Relaxed point defects in CuNbOTe3K2 (P21/c)

Each is one defect in a periodic cell, named by the atoms that it adds and removes. Nearby atoms may have rearranged, and its site needn't be the most stable one. Unless it was free, the lattice is the bulk crystal's, which may come from another functional.

Sb in place of one Te atom (Cu8K16Nb8O8SbTe23, charge -1), loosely relaxed in r2SCAN:
64
Lattice="5.0815 0 8.2329 9.9701 0 -8.2012 0 16.1829 0" pbc="T T T"
O 8.877 15.722 -6.302
Te 9.268 4.028 -6.185
Te 9.445 12.142 -6.1
O 9.829 7.632 -5.991
Nb 10.837 6.152 -5.712
Te 5.888 14.301 -4.835
K 7.439 1.345 -4.516
K 7.332 6.76 -4.527
Cu 7.358 12.166 -4.484
Cu 10.149 4.019 -3.696
K 10.09 9.359 -3.669
K 10.016 14.889 -3.65
Te 11.638 1.889 -3.355
Te 4.083 6.142 -3.163
Te 11.609 6.132 -3.189
Nb 6.643 10.027 -2.476
O 7.665 8.564 -2.196
Te 8.08 4.052 -2.076
Te 8.223 12.144 -1.987
O 8.636 0.465 -1.886
Nb 2.104 1.94 -1.606
Nb 9.655 1.938 -1.602
Te 4.677 14.241 -0.907
Te 12.198 14.227 -0.886
Te 4.663 9.986 -0.732
Te 12.194 9.991 -0.714
K 13.69 1.328 -0.406
K 6.17 1.389 -0.351
K 6.261 6.736 -0.397
K 13.741 6.748 -0.415
Cu 6.123 12.123 -0.384
Cu 13.662 12.125 -0.366
Cu 1.376 4.056 0.395
Cu 8.915 4.07 0.448
K 1.266 9.382 0.436
K 1.35 14.902 0.418
K 8.866 14.919 0.424
K 8.788 9.346 0.485
Te 2.839 6.192 0.749
Te 10.425 6.208 0.736
Te 2.823 1.946 0.93
Te 10.371 1.955 0.938
Nb 5.422 14.253 1.626
Nb 12.941 14.254 1.648
O 6.455 15.71 1.898
Sb 6.832 4.034 2.011
Te 6.989 12.132 2.112
O 7.404 7.649 2.232
Nb 8.405 6.145 2.506
Te 3.451 10.049 3.206
Te 10.994 10.063 3.218
Te 3.461 14.324 3.392
K 5.075 1.391 3.637
K 4.981 6.751 3.662
Cu 4.902 12.164 3.725
Cu 7.705 4.035 4.469
K 7.664 9.329 4.524
K 7.552 14.897 4.571
Te 9.153 1.891 4.874
Nb 4.198 10.028 5.738
O 5.211 8.56 6.03
Te 5.627 4.062 6.127
Te 5.779 12.141 6.219
O 6.167 0.467 6.337

Sb in place of one Te atom (Cu8K16Nb8O8SbTe23, charge +1), loosely relaxed in r2SCAN:
64
Lattice="5.0815 0 8.2329 9.9701 0 -8.2012 0 16.1829 0" pbc="T T T"
Te 9.343 4.018 -6.258
O 8.872 15.752 -6.293
O 9.846 7.608 -5.997
Te 9.361 12.154 -6.036
Nb 10.893 6.156 -5.759
Te 5.862 14.414 -4.795
K 7.38 7.021 -4.742
K 7.5 1.362 -4.605
Cu 7.263 12.245 -4.449
Cu 10.272 3.987 -3.784
K 10.004 14.856 -3.631
K 10.103 9.361 -3.531
Te 4.174 1.764 -3.311
Te 4.249 6.102 -3.267
Te 11.665 1.856 -3.225
Te 11.701 6.087 -3.249
Nb 6.583 10.082 -2.481
Te 8.138 4.117 -2.29
O 7.638 8.623 -2.325
Te 8.148 12.203 -1.972
O 8.534 0.556 -1.938
Nb 2.186 1.903 -1.58
Nb 9.578 1.99 -1.635
Te 4.602 14.155 -0.839
Te 12.141 14.259 -0.846
Te 4.718 9.907 -0.612
Te 12.203 9.961 -0.597
K 13.84 6.739 -0.487
K 6.355 6.781 -0.506
K 6.153 1.138 -0.45
K 13.814 1.258 -0.38
Cu 6.098 12.094 -0.298
Cu 13.602 12.143 -0.297
Cu 9 4.35 0.119
Cu 1.464 4.098 0.318
K 8.762 9.624 0.45
Te 10.304 6.511 0.536
K 1.219 9.481 0.531
K 8.838 14.804 0.509
K 1.37 14.872 0.514
Te 2.872 6.267 0.654
Te 2.918 2.017 0.953
Te 10.002 2.128 1.069
Nb 5.377 14.216 1.681
Nb 12.91 14.293 1.681
O 6.429 15.667 1.921
Sb 7.439 3.473 1.961
O 7.14 7.134 2.21
Te 6.938 12.102 2.199
Nb 8.509 6.003 2.451
Te 3.348 10.12 3.283
Te 10.79 10.218 3.273
Te 3.438 14.336 3.466
K 5.074 1.267 3.704
K 4.901 6.886 3.668
Cu 4.856 12.176 3.809
Cu 7.92 3.94 4.451
K 7.548 14.788 4.628
K 7.653 9.316 4.786
Nb 4.148 10.053 5.792
Te 5.784 4.048 6.008
O 5.179 8.582 6.018
Te 5.723 12.159 6.297
O 6.205 0.459 6.416

Sb in place of one Te atom (Cu8K16Nb8O8SbTe23, atomic moments summing to 0.5 μB), loosely relaxed in r2SCAN:
64
Lattice="5.0815 0 8.2329 9.9701 0 -8.2012 0 16.1829 0" pbc="T T T"
O 8.862 15.728 -6.308
Te 9.31 4.039 -6.194
Te 9.425 12.142 -6.108
O 9.876 7.628 -6.001
Nb 10.886 6.155 -5.709
K 7.45 1.326 -4.559
K 7.391 6.809 -4.545
Cu 7.342 12.172 -4.492
Cu 10.185 4.031 -3.707
K 10.105 9.389 -3.664
K 10.019 14.874 -3.661
Te 11.637 1.888 -3.339
Te 11.622 6.146 -3.176
Te 4.103 6.19 -3.165
Nb 6.64 10.032 -2.488
O 7.664 8.567 -2.212
Te 8.083 4.06 -2.127
Te 8.208 12.156 -2
O 8.611 0.48 -1.926
Nb 2.096 1.945 -1.606
Nb 9.636 1.941 -1.632
Te 4.653 14.222 -0.914
Te 12.18 14.241 -0.886
Te 4.671 9.976 -0.732
Te 12.181 9.999 -0.717
K 6.162 1.292 -0.433
K 13.682 1.309 -0.379
K 6.297 6.772 -0.434
K 13.776 6.794 -0.4
Cu 6.12 12.121 -0.389
Cu 13.644 12.134 -0.37
Cu 1.429 4.066 0.407
Cu 8.938 4.139 0.359
K 1.296 9.4 0.436
K 1.35 14.888 0.433
K 8.861 14.884 0.424
K 8.766 9.399 0.465
Te 10.418 6.268 0.725
Te 2.921 6.182 0.771
Te 2.868 1.945 0.915
Te 10.306 1.984 0.929
Nb 5.404 14.245 1.619
Nb 12.927 14.257 1.646
O 6.431 15.708 1.886
Sb 7.007 3.865 2.052
Te 6.983 12.133 2.108
O 7.354 7.522 2.212
Nb 8.475 6.132 2.516
Te 3.458 10.05 3.207
Te 10.974 10.067 3.211
Te 3.445 14.307 3.388
Te 10.95 14.307 3.396
K 5.031 1.316 3.673
K 4.99 6.791 3.726
Cu 4.903 12.163 3.728
Cu 7.701 4.097 4.535
K 7.65 9.388 4.534
K 7.544 14.873 4.567
Te 9.115 1.918 4.827
Nb 4.192 10.035 5.742
O 5.209 8.566 6.032
Te 5.634 4.079 6.156
Te 5.765 12.151 6.224
O 6.149 0.484 6.353
